Relaxed structures: R-3m KPrO2(0001) on P21/m V2O5(001)

2 cells of KPrO2(0001) on 1 of V2O5(001), with [11-20] along [010]; the film is strained by −1.1% and −2.7% in the plane and +1.4% along its normal. The learned potential PET-MAD placed the film on the substrate, for up to three pairs of terminations. DFT then relaxed up to 6 Å on each side of the interface, with the rest of the substrate held and the rest of the film rigid, and the same atoms of each slab alone.

The interface (6 K, 42 O, 6 Pr and 12 V atoms), relaxed in r2SCAN+rVV10:
66
Lattice="3.549 0 0 0 6.2482 0 0 0 53.76" pbc="T T F"
O 2.665 1.88 6.937
O 2.66 5.883 8.319
V 2.663 1.484 8.441
O 0.885 1.509 9.053
O 2.659 3.382 9.183
V 2.659 4.907 9.739
O 0.885 5.21 10.2
O 2.659 0.82 10.681
V 0.884 1.134 11.127
O 0.885 2.663 11.656
O 2.659 4.529 11.828
V 0.884 4.567 12.432
O 0.887 0.152 12.558
O 2.662 1.953 13.929
O 0.887 4.147 13.939
O 2.662 5.948 15.31
V 2.662 1.554 15.454
O 0.887 1.559 16.054
O 2.662 3.425 16.209
V 2.662 4.974 16.74
O 0.887 5.287 17.211
O 2.662 0.85 17.654
V 0.887 1.163 18.125
O 0.887 2.712 18.656
O 2.662 4.577 18.811
V 0.887 4.583 19.411
O 0.887 0.189 19.555
O 2.662 1.99 20.925
O 0.887 4.184 20.936
O 2.656 6.022 22.343
V 2.658 1.632 22.441
O 0.882 1.631 23.061
O 2.656 3.497 23.208
V 2.656 5.035 23.747
O 0.881 5.356 24.233
O 2.656 0.945 24.699
V 0.881 1.266 25.08
O 0.881 2.776 25.696
O 2.655 4.677 25.823
V 0.879 4.723 26.409
O 0.881 0.299 26.586
O 0.876 4.223 27.91
K 2.64 1.897 28.318
O 0.853 0.716 30.17
O 2.629 3.591 30.375
Pr 2.627 5.761 31.221
Pr 0.854 2.638 31.545
O 0.853 4.796 32.625
O 2.627 1.515 32.749
K 0.852 0.541 34.559
K 2.627 3.665 34.559
O 0.851 2.63 36.456
O 2.626 5.754 36.456
Pr 2.626 1.581 37.706
Pr 0.852 4.705 37.706
O 0.852 0.534 38.955
O 2.627 3.658 38.955
K 0.852 2.623 40.852
K 2.627 5.747 40.852
O 2.626 1.634 42.68
O 0.852 4.635 42.771
Pr 0.851 0.521 43.86
Pr 2.624 3.66 44.143
O 2.63 5.796 45.12
O 0.851 2.478 45.312
K 2.627 1.354 46.905

The strained slab of R-3m KPrO2(0001) alone (6 K, 12 O and 6 Pr atoms), relaxed in r2SCAN+rVV10:
24
Lattice="3.549 0 0 0 6.2482 0 0 0 32" pbc="T T F"
K 2.613 1.819 6.857
O 0.838 0.72 8.386
O 2.613 3.627 8.569
Pr 2.612 5.769 9.571
Pr 0.838 2.67 9.843
O 0.838 4.81 10.908
O 2.613 1.549 11.006
K 0.84 0.567 12.855
K 2.615 3.691 12.855
O 0.839 2.655 14.753
O 2.614 5.78 14.753
Pr 2.614 1.607 16.002
Pr 0.84 4.731 16.002
O 0.84 0.56 17.252
O 2.615 3.684 17.252
K 0.84 2.649 19.148
K 2.615 5.773 19.148
O 2.614 1.66 20.977
O 0.84 4.661 21.067
Pr 0.839 0.547 22.157
Pr 2.613 3.686 22.439
O 2.618 5.822 23.416
O 0.839 2.504 23.608
K 2.615 1.38 25.201
